Relaxed surfaces of Ti4Sn (Imma)

Miller indices refer to the conventional cell with roughly a = 4.6 Å, b = 5.7 Å, c = 13.6 Å. A slab's termination, or an adsorbate's site, needn't be the most stable one. Unless it was free, the lattice is the bulk crystal's, which may come from another functional.

A (100) slab (12 Sn and 48 Ti atoms), relaxed in r2SCAN:
60
Lattice="5.7028 0 0 0 13.6686 0 0 0 26.1785" pbc="T T F"
Sn 1.426 1.532 7.343
Sn 4.277 12.137 7.343
Ti 4.277 1.319 7.435
Ti 2.86 4.084 7.397
Ti 5.694 4.084 7.397
Ti 0.008 9.585 7.397
Ti 2.843 9.585 7.397
Ti 1.426 12.35 7.435
Ti 0 6.834 7.499
Ti 2.851 6.834 7.499
Ti 0 0 9.624
Ti 2.851 0 9.624
Ti 2.905 2.714 9.631
Ti 5.65 2.714 9.631
Ti 4.277 5.341 9.599
Ti 1.426 8.328 9.599
Ti 0.053 10.954 9.631
Ti 2.798 10.954 9.631
Sn 1.426 5.34 9.668
Sn 4.277 8.328 9.668
Sn 1.426 1.484 11.929
Ti 4.277 1.475 11.949
Ti 2.907 4.121 11.945
Ti 5.647 4.121 11.945
Ti 0 6.834 11.942
Ti 2.851 6.834 11.942
Ti 0.055 9.548 11.945
Ti 2.796 9.548 11.945
Ti 1.426 12.193 11.949
Sn 4.277 12.184 11.929
Ti 0 0 14.237
Ti 2.851 0 14.237
Ti 2.907 2.713 14.233
Ti 5.648 2.713 14.233
Sn 1.426 5.35 14.249
Ti 4.277 5.359 14.229
Ti 1.426 8.31 14.229
Sn 4.277 8.319 14.249
Ti 0.055 10.955 14.233
Ti 2.796 10.955 14.233
Sn 1.426 1.494 16.512
Ti 2.905 4.12 16.547
Ti 5.65 4.12 16.547
Ti 0.053 9.549 16.547
Ti 2.798 9.549 16.547
Sn 4.277 12.175 16.512
Ti 4.277 1.494 16.58
Ti 0 6.834 16.554
Ti 2.851 6.834 16.554
Ti 1.426 12.175 16.58
Ti 0 0 18.679
Ti 2.851 0 18.679
Ti 4.277 5.516 18.743
Ti 1.426 8.153 18.743
Ti 2.86 2.751 18.782
Ti 5.694 2.751 18.782
Sn 1.426 5.302 18.835
Sn 4.277 8.367 18.835
Ti 0.009 10.918 18.782
Ti 2.843 10.918 18.782

A (105) slab (20 Sn and 80 Ti atoms), relaxed in r2SCAN:
100
Lattice="5.7028 0 0 0 26.718 0 0 0 24.2912" pbc="T T F"
Sn 1.426 2.753 7.194
Sn 4.277 16.112 7.194
Ti 0.025 10.816 7.447
Ti 2.826 10.816 7.447
Ti 2.876 24.175 7.447
Ti 5.678 24.175 7.447
Ti 2.885 0.208 7.464
Ti 5.67 0.208 7.464
Ti 4.277 2.753 7.538
Sn 4.277 8.136 7.47
Ti 0.033 13.567 7.464
Ti 2.818 13.567 7.464
Ti 1.426 16.112 7.538
Sn 1.426 21.495 7.47
Ti 2.904 5.376 7.617
Ti 5.65 5.376 7.617
Ti 0.053 18.735 7.617
Ti 2.798 18.735 7.617
Ti 1.426 8.105 7.681
Ti 4.277 21.464 7.681
Ti 1.426 12.193 9.639
Ti 4.277 25.552 9.639
Sn 4.277 12.161 9.652
Sn 1.426 25.52 9.652
Ti 2.87 1.544 9.773
Ti 5.684 1.544 9.773
Ti 0.039 6.869 9.806
Ti 2.812 6.869 9.806
Ti 0.04 9.565 9.786
Ti 2.811 9.565 9.786
Ti 0.019 14.903 9.773
Ti 2.833 14.903 9.773
Ti 2.891 20.228 9.806
Ti 5.663 20.228 9.806
Ti 2.892 22.924 9.786
Ti 5.662 22.924 9.786
Ti 1.426 4.254 9.864
Ti 4.277 17.613 9.864
Sn 4.277 4.253 9.966
Sn 1.426 17.612 9.966
Ti 0.06 2.897 12.127
Ti 2.791 2.897 12.127
Ti 1.426 8.227 12.089
Sn 4.277 8.227 12.062
Ti 0 10.938 12.146
Ti 2.851 10.938 12.146
Ti 2.912 16.256 12.127
Ti 5.642 16.256 12.127
Sn 1.426 21.586 12.062
Ti 4.277 21.586 12.089
Ti 0 24.297 12.146
Ti 2.851 24.297 12.146
Ti 1.426 0.289 12.202
Sn 4.277 0.289 12.229
Ti 0.06 5.619 12.165
Ti 2.791 5.619 12.165
Sn 1.426 13.648 12.229
Ti 4.277 13.648 12.202
Ti 2.912 18.978 12.165
Ti 5.642 18.978 12.165
Sn 4.277 4.263 14.325
Sn 1.426 17.622 14.325
Ti 1.426 4.262 14.427
Ti 4.277 17.621 14.427
Ti 0.039 1.647 14.485
Ti 2.812 1.647 14.485
Ti 2.87 6.973 14.518
Ti 5.684 6.973 14.518
Ti 2.892 12.311 14.505
Ti 5.662 12.311 14.505
Ti 2.891 15.006 14.485
Ti 5.663 15.006 14.485
Ti 0.019 20.332 14.518
Ti 2.833 20.332 14.518
Ti 0.04 25.67 14.505
Ti 2.811 25.67 14.505
Sn 1.426 9.715 14.639
Sn 4.277 23.074 14.639
Ti 4.277 9.683 14.652
Ti 1.426 23.042 14.652
Ti 1.426 0.411 16.61
Ti 4.277 13.77 16.61
Ti 2.904 3.14 16.674
Ti 5.65 3.14 16.674
Ti 0.053 16.499 16.674
Ti 2.798 16.499 16.674
Sn 4.277 0.381 16.822
Ti 4.277 5.763 16.753
Ti 2.885 8.308 16.827
Ti 5.67 8.308 16.827
Ti 2.876 11.06 16.844
Ti 5.678 11.06 16.844
Sn 1.426 13.74 16.822
Ti 1.426 19.122 16.753
Ti 0.033 21.667 16.827
Ti 2.818 21.667 16.827
Ti 0.025 24.419 16.844
Ti 2.826 24.419 16.844
Sn 1.426 5.763 17.097
Sn 4.277 19.122 17.097

A (011) slab (16 Sn and 64 Ti atoms), relaxed in r2SCAN:
80
Lattice="9.1828 0 0 0 14.8105 0 0 0 25.2262" pbc="T T F"
Ti 2.297 6.566 7.771
Ti 9.182 13.972 7.77
Sn 2.317 0.844 8.049
Sn 9.162 8.251 8.049
Sn 6.883 0.889 8.077
Sn 4.596 8.294 8.078
Ti 2.267 3.725 8.445
Ti 0.028 11.131 8.447
Ti 6.931 3.946 8.517
Ti 4.549 11.353 8.516
Ti 0.001 2.479 8.791
Ti 2.296 9.885 8.792
Ti 4.613 2.491 9.247
Ti 0.042 5.541 9.173
Ti 4.547 5.567 9.223
Ti 6.866 9.897 9.247
Ti 2.253 12.946 9.174
Ti 6.932 12.973 9.224
Ti 6.864 7.266 9.811
Ti 4.614 14.67 9.811
Ti 9.179 0.155 10.147
Ti 2.301 7.562 10.147
Ti 2.281 1.859 10.769
Ti 6.929 1.893 10.796
Ti 0.015 9.265 10.769
Ti 4.55 9.299 10.796
Ti 2.275 4.929 10.867
Ti 0.02 12.334 10.869
Ti 6.897 4.85 11.053
Ti 4.582 12.255 11.053
Ti 0.029 3.49 11.42
Ti 2.266 10.895 11.421
Ti 4.563 3.664 11.585
Ti 6.916 11.07 11.587
Sn 9.169 6.551 11.838
Sn 2.309 13.956 11.839
Sn 4.603 6.588 11.873
Sn 6.876 13.993 11.874
Ti 4.592 1.072 12.438
Ti 6.886 8.477 12.438
Ti 0.001 1.124 12.788
Ti 2.295 8.529 12.788
Sn 2.284 3.013 13.352
Sn 6.901 3.05 13.387
Sn 0.011 10.418 13.353
Sn 4.578 10.455 13.388
Ti 2.325 5.937 13.64
Ti 9.154 13.342 13.641
Ti 6.857 6.112 13.805
Ti 4.621 13.517 13.806
Ti 9.173 4.752 14.173
Ti 2.305 12.156 14.173
Ti 2.337 0.303 14.43
Ti 4.612 4.672 14.357
Ti 9.142 7.708 14.43
Ti 6.867 12.077 14.359
Ti 6.872 0.337 14.457
Ti 4.606 7.742 14.457
Ti 4.587 2.04 15.079
Ti 6.892 9.445 15.079
Ti 0.023 2.336 15.416
Ti 2.273 9.74 15.415
Ti 2.341 4.033 16.003
Ti 2.275 7.11 15.979
Ti 9.138 11.439 16.003
Ti 0.022 14.516 15.979
Ti 6.844 4.061 16.052
Ti 4.633 11.466 16.053
Ti 6.888 7.121 16.434
Ti 4.593 14.527 16.435
Ti 9.14 5.654 16.71
Ti 2.339 13.061 16.709
Ti 4.62 5.876 16.779
Ti 6.859 13.282 16.781
Sn 2.291 1.307 17.149
Sn 0.005 8.713 17.148
Sn 6.909 1.352 17.178
Sn 4.571 8.755 17.178
Ti 4.59 3.034 17.456
Ti 6.889 10.44 17.455

A (121) slab (20 Sn and 80 Ti atoms), relaxed in r2SCAN:
100
Lattice="10.8095 0 0 3.9004 13.8815 0 0 0 25.2743" pbc="T T F"
Ti 7.437 4.15 7.531
Ti 2.104 4.199 7.524
Sn 4.642 5.537 7.529
Ti 3.983 11.09 7.531
Ti 9.459 11.14 7.524
Sn 11.997 12.477 7.529
Ti 10.051 5.449 7.717
Ti 6.597 12.39 7.717
Sn 2.612 1.413 8
Ti 7.301 6.879 8.038
Ti 12.737 6.922 7.996
Sn 9.967 8.354 8
Ti 14.656 13.82 8.038
Ti 9.282 13.863 7.996
Ti 8.048 1.477 8.158
Ti 4.593 8.417 8.158
Ti 5.291 2.744 8.426
Ti 10.796 2.745 8.365
Ti 7.342 9.685 8.365
Ti 12.646 9.685 8.426
Ti 8.861 3.875 9.765
Ti 5.407 10.816 9.765
Ti 3.498 3.859 9.868
Ti 10.853 10.8 9.868
Ti 6.166 5.1 9.998
Sn 11.578 5.064 10.03
Sn 8.123 12.005 10.03
Ti 13.521 12.04 9.998
Ti 3.473 6.533 10.233
Ti 10.828 13.474 10.233
Ti 8.889 6.534 10.252
Ti 5.435 13.475 10.252
Ti 4.191 1.022 10.46
Sn 9.589 1.057 10.52
Sn 6.135 7.998 10.52
Ti 11.546 7.963 10.46
Ti 6.862 2.285 10.645
Ti 3.407 9.226 10.645
Ti 1.519 2.251 10.758
Ti 8.873 9.192 10.758
Ti 4.969 3.422 12.141
Ti 12.324 10.363 12.141
Ti 10.402 3.407 12.235
Ti 6.947 10.348 12.235
Ti 2.282 4.638 12.388
Sn 7.669 4.646 12.402
Sn 4.214 11.587 12.402
Ti 9.637 11.579 12.388
Ti 4.959 6.095 12.637
Ti 10.364 6.095 12.637
Ti 6.909 13.036 12.637
Ti 12.314 13.036 12.637
Ti 0.281 0.612 12.887
Sn 5.704 0.604 12.872
Sn 2.249 7.544 12.872
Ti 7.636 7.552 12.887
Ti 2.97 1.843 13.039
Ti 10.325 8.784 13.039
Ti 8.404 1.828 13.133
Ti 4.949 8.769 13.133
Ti 1.044 2.999 14.516
Ti 8.399 9.94 14.516
Ti 6.511 2.965 14.629
Ti 3.056 9.905 14.629
Sn 3.783 4.193 14.755
Ti 9.181 4.228 14.814
Sn 11.138 11.134 14.755
Ti 5.726 11.169 14.814
Ti 6.444 5.657 15.042
Ti 11.838 5.657 15.023
Ti 8.383 12.598 15.023
Ti 13.799 12.598 15.042
Sn 1.794 0.186 15.245
Sn 9.149 7.127 15.245
Ti 7.206 0.151 15.276
Ti 3.752 7.091 15.276
Ti 9.875 1.391 15.406
Ti 6.42 8.332 15.406
Ti 4.511 1.375 15.509
Ti 11.866 8.316 15.509
Ti 8.082 2.506 16.848
Ti 4.627 9.447 16.848
Ti 2.576 2.505 16.91
Ti 9.931 9.446 16.91
Ti 5.325 3.773 17.116
Ti 12.68 10.714 17.116
Ti 2.617 5.312 17.236
Ti 9.972 12.252 17.236
Sn 10.761 3.837 17.275
Ti 7.991 5.268 17.278
Sn 7.306 10.778 17.275
Ti 4.536 12.209 17.278
Ti 10.676 6.742 17.558
Ti 7.222 13.683 17.558
Ti 5.935 1.1 17.743
Sn 5.275 6.654 17.745
Ti 2.48 8.041 17.743
Sn 12.63 13.595 17.745
Ti 0.459 1.051 17.75
Ti 7.814 7.991 17.75

A (013) slab (12 Sn and 48 Ti atoms, net moment 0.1 μB), relaxed in r2SCAN:
60
Lattice="4.5914 0 0 0 21.8982 0 0 0 25.3789" pbc="T T F"
Ti 2.296 19.371 7.343
Ti 2.296 6.752 7.787
Ti 0 17.667 7.838
Ti 2.296 16.033 7.97
Ti 0 5.081 8.05
Sn 0 2.135 8.797
Ti 2.296 3.856 8.921
Sn 2.296 13.133 8.871
Ti 2.296 0.238 9.025
Ti 0 14.86 8.983
Ti 0 11.238 9.171
Sn 0 20.105 9.247
Ti 0 7.518 9.328
Sn 2.296 9.229 9.309
Ti 2.296 18.254 9.598
Ti 2.296 6.26 10.356
Ti 0 17.185 10.541
Ti 0 4.391 10.661
Ti 2.296 15.35 10.767
Ti 2.296 2.269 10.927
Ti 0 13.314 11.006
Ti 0 0.343 11.144
Ti 2.296 11.366 11.221
Ti 0 9.605 11.283
Ti 2.296 20.568 11.291
Sn 0 6.714 12.284
Ti 2.296 8.588 12.283
Ti 0 19.533 12.263
Sn 2.296 17.665 12.448
Ti 2.296 4.633 12.586
Ti 0 15.605 12.791
Sn 0 2.575 12.93
Ti 2.296 0.707 13.115
Ti 0 11.646 13.095
Sn 2.296 13.522 13.095
Ti 2.296 10.629 14.095
Ti 0 21.57 14.087
Ti 0 8.869 14.158
Ti 2.296 19.897 14.234
Ti 2.296 6.922 14.374
Ti 0 17.971 14.45
Ti 0 4.888 14.613
Ti 2.296 15.847 14.715
Ti 2.296 3.055 14.838
Ti 0 13.975 15.022
Ti 0 1.985 15.78
Ti 2.296 12.719 16.047
Sn 2.296 0.134 16.132
Sn 0 11.007 16.07
Ti 2.296 8.998 16.209
Ti 2.296 5.38 16.4
Ti 0 16.378 16.45
Ti 0 20.001 16.351
Sn 0 7.105 16.51
Sn 2.296 18.102 16.579
Ti 2.296 15.152 17.325
Ti 0 4.205 17.412
Ti 2.296 2.572 17.541
Ti 0 13.482 17.594
Ti 0 0.87 18.036

A (101) slab (12 Sn and 48 Ti atoms), relaxed in r2SCAN:
60
Lattice="5.7028 0 0 0 14.4191 0 0 0 26.818" pbc="T T F"
Sn 1.426 0.537 7.418
Sn 4.277 7.746 7.418
Ti 4.277 0.474 7.513
Ti 1.426 7.684 7.513
Ti 2.856 3.083 8.178
Ti 5.699 3.083 8.178
Ti 0.004 10.292 8.178
Ti 2.847 10.292 8.178
Ti 0.001 5.716 9.126
Ti 2.851 5.716 9.126
Ti 2.852 12.926 9.126
Ti 5.702 12.926 9.126
Ti 2.907 1.116 9.924
Ti 5.647 1.116 9.924
Ti 0.055 8.326 9.924
Ti 2.796 8.326 9.924
Sn 1.426 3.597 10.744
Ti 4.277 3.633 10.711
Ti 1.426 10.843 10.711
Sn 4.277 10.807 10.744
Ti 1.426 6.416 11.712
Sn 4.277 6.425 11.706
Sn 1.426 13.635 11.706
Ti 4.277 13.626 11.712
Ti 2.907 1.726 12.546
Ti 5.647 1.726 12.546
Ti 0.056 8.935 12.546
Ti 2.795 8.935 12.546
Ti 0 4.286 13.409
Ti 2.851 4.286 13.409
Ti 0 11.495 13.409
Ti 2.851 11.495 13.409
Ti 0.056 6.845 14.272
Ti 2.795 6.845 14.272
Ti 2.907 14.055 14.272
Ti 5.647 14.055 14.272
Sn 1.426 2.146 15.112
Ti 4.277 2.155 15.106
Ti 1.426 9.364 15.106
Sn 4.277 9.355 15.112
Ti 1.426 4.938 16.107
Sn 4.277 4.974 16.074
Ti 4.277 12.147 16.107
Sn 1.426 12.183 16.074
Ti 2.907 0.245 16.894
Ti 5.647 0.245 16.894
Ti 0.055 7.455 16.894
Ti 2.796 7.455 16.894
Ti 2.852 2.855 17.692
Ti 5.702 2.855 17.692
Ti 0.001 10.064 17.692
Ti 2.851 10.064 17.692
Ti 0.004 5.488 18.64
Ti 2.847 5.488 18.64
Ti 2.856 12.698 18.64
Ti 5.699 12.698 18.64
Ti 4.277 0.887 19.305
Ti 1.426 8.097 19.305
Sn 1.426 0.825 19.4
Sn 4.277 8.034 19.4

A (010) slab (16 Sn and 64 Ti atoms, net moment 2.8 μB), relaxed in r2SCAN:
80
Lattice="9.1828 0 0 0 13.6686 0 0 0 26.1057" pbc="T T F"
Ti 7.89 3.468 7.541
Ti 6.746 6.29 7.747
Ti 2.276 6.56 7.672
Ti 0.082 0.85 7.75
Ti 1.71 3.632 7.765
Ti 4.773 3.178 7.967
Sn 4.569 8.315 8.517
Sn 9.131 8.277 8.553
Sn 7.028 12.342 8.603
Sn 2.167 12.345 8.654
Ti 6.792 1.44 8.924
Ti 0.017 5.433 8.859
Ti 2.521 1.443 8.95
Ti 4.439 5.534 8.983
Ti 6.863 9.627 9.785
Ti 0.036 2.759 9.862
Ti 6.771 4.226 9.908
Ti 2.288 9.633 9.873
Ti 4.581 10.978 9.92
Ti 9.163 10.943 10.107
Ti 4.617 0.062 10.216
Ti 0 0.037 10.295
Ti 2.304 4.291 10.259
Ti 2.219 6.999 10.27
Ti 6.846 6.979 10.286
Ti 4.549 2.775 10.579
Ti 4.553 8.317 11.448
Ti 9.159 8.304 11.5
Ti 2.295 12.352 11.516
Ti 6.864 12.369 11.46
Sn 6.932 1.668 11.727
Sn 9.105 5.327 11.668
Sn 2.223 1.638 11.761
Sn 4.606 5.381 11.798
Ti 6.856 9.651 12.561
Ti 2.279 9.642 12.676
Ti 4.58 11.093 12.681
Ti 9.144 11.097 12.818
Ti 4.56 0.122 12.944
Ti 9.166 0.082 13.016
Ti 2.265 6.905 13.041
Ti 6.886 6.947 13.111
Ti 9.171 2.798 13.294
Ti 6.892 4.245 13.313
Ti 2.256 4.275 13.305
Ti 4.548 2.84 13.773
Sn 0.063 8.51 14.349
Sn 4.509 8.468 14.301
Sn 6.856 12.262 14.284
Sn 2.242 12.165 14.367
Ti 9.155 5.557 14.517
Ti 2.261 1.456 14.61
Ti 6.828 1.505 14.596
Ti 4.606 5.514 14.63
Ti 6.846 9.624 15.52
Ti 4.518 0.194 15.711
Ti 9.12 0.134 15.818
Ti 2.294 6.882 15.758
Ti 4.599 11.102 15.76
Ti 6.924 6.912 15.852
Ti 9.145 2.867 15.985
Ti 2.369 4.109 15.996
Ti 6.769 4.137 16.054
Ti 2.336 9.605 16.198
Ti 9.064 11.08 16.163
Ti 4.547 2.756 16.716
Ti 4.82 8.326 17.122
Ti 6.695 12.392 17.079
Ti 9.094 8.283 17.153
Ti 2.292 12.312 17.174
Sn 0.113 5.5 17.378
Sn 2.098 1.46 17.528
Sn 6.978 1.492 17.523
Sn 4.47 5.575 17.484
Ti 7.11 10.063 18.131
Ti 2.364 7.656 18.298
Ti 4.053 10.574 18.271
Ti 4.538 13.51 18.334
Ti 9.019 13.04 18.353
Ti 1.035 10.301 18.511

A (103) slab (16 Sn and 64 Ti atoms, net moment 2.8 μB), relaxed in r2SCAN:
80
Lattice="5.7028 0 0 0 19.4051 0 0 0 28.7767" pbc="T T F"
Sn 1.426 8.874 7.406
Ti 4.277 8.85 7.595
Ti 0.03 6.308 8.136
Ti 2.821 6.308 8.136
Sn 4.277 3.68 8.343
Ti 1.426 3.764 8.69
Ti 0.038 1.274 9.199
Ti 2.814 1.274 9.199
Ti 2.873 10.87 9.202
Ti 5.681 10.87 9.202
Ti 0.042 17.993 9.825
Ti 2.81 17.993 9.825
Ti 2.905 8.33 9.943
Ti 5.649 8.33 9.943
Sn 4.277 15.42 10.488
Ti 4.277 5.794 10.608
Ti 1.426 15.409 10.637
Sn 1.426 5.827 10.697
Ti 0.02 3.149 11.128
Ti 2.831 3.149 11.128
Ti 2.855 12.801 11.215
Ti 5.699 12.801 11.215
Sn 4.277 0.428 11.639
Ti 1.426 0.483 11.623
Sn 1.426 10.17 11.742
Ti 4.277 10.209 11.738
Ti 0.049 17.337 12.38
Ti 2.803 17.337 12.38
Ti 2.909 7.684 12.534
Ti 5.645 7.684 12.534
Ti 2.907 5.052 13.118
Ti 5.647 5.052 13.118
Ti 0.048 14.709 13.067
Ti 2.803 14.709 13.067
Sn 1.426 2.519 13.772
Ti 4.277 2.499 13.758
Ti 1.426 12.229 13.831
Sn 4.277 12.231 13.878
Ti 0.006 19.246 14.324
Ti 2.845 19.246 14.324
Ti 0.004 9.571 14.45
Ti 2.848 9.571 14.45
Ti 1.426 16.585 14.94
Sn 4.277 16.581 14.894
Sn 1.426 6.893 15.017
Ti 4.277 6.915 15.021
Ti 2.912 4.363 15.66
Ti 5.642 4.363 15.66
Ti 0.047 14.106 15.699
Ti 2.804 14.106 15.699
Ti 2.91 1.724 16.241
Ti 5.644 1.724 16.241
Ti 0.044 11.477 16.393
Ti 2.807 11.477 16.393
Sn 1.426 18.641 17.03
Ti 4.277 18.603 17.032
Ti 1.426 8.951 17.138
Sn 4.277 8.968 17.127
Ti 2.854 16.006 17.56
Ti 5.7 16.006 17.56
Ti 0.015 6.286 17.681
Ti 2.836 6.286 17.681
Sn 1.426 3.586 18.082
Ti 1.426 13.38 18.121
Ti 4.277 3.614 18.173
Sn 4.277 13.389 18.285
Ti 2.904 1.085 18.833
Ti 5.65 1.085 18.833
Ti 0.018 10.778 18.958
Ti 2.833 10.778 18.958
Ti 2.86 8.099 19.588
Ti 5.694 8.099 19.588
Ti 2.875 17.938 19.567
Ti 5.679 17.938 19.567
Ti 1.426 5.636 20.105
Sn 4.277 5.683 20.425
Ti 0.033 3.098 20.645
Ti 2.818 3.098 20.645
Ti 4.277 0.534 21.173
Sn 1.426 0.528 21.364
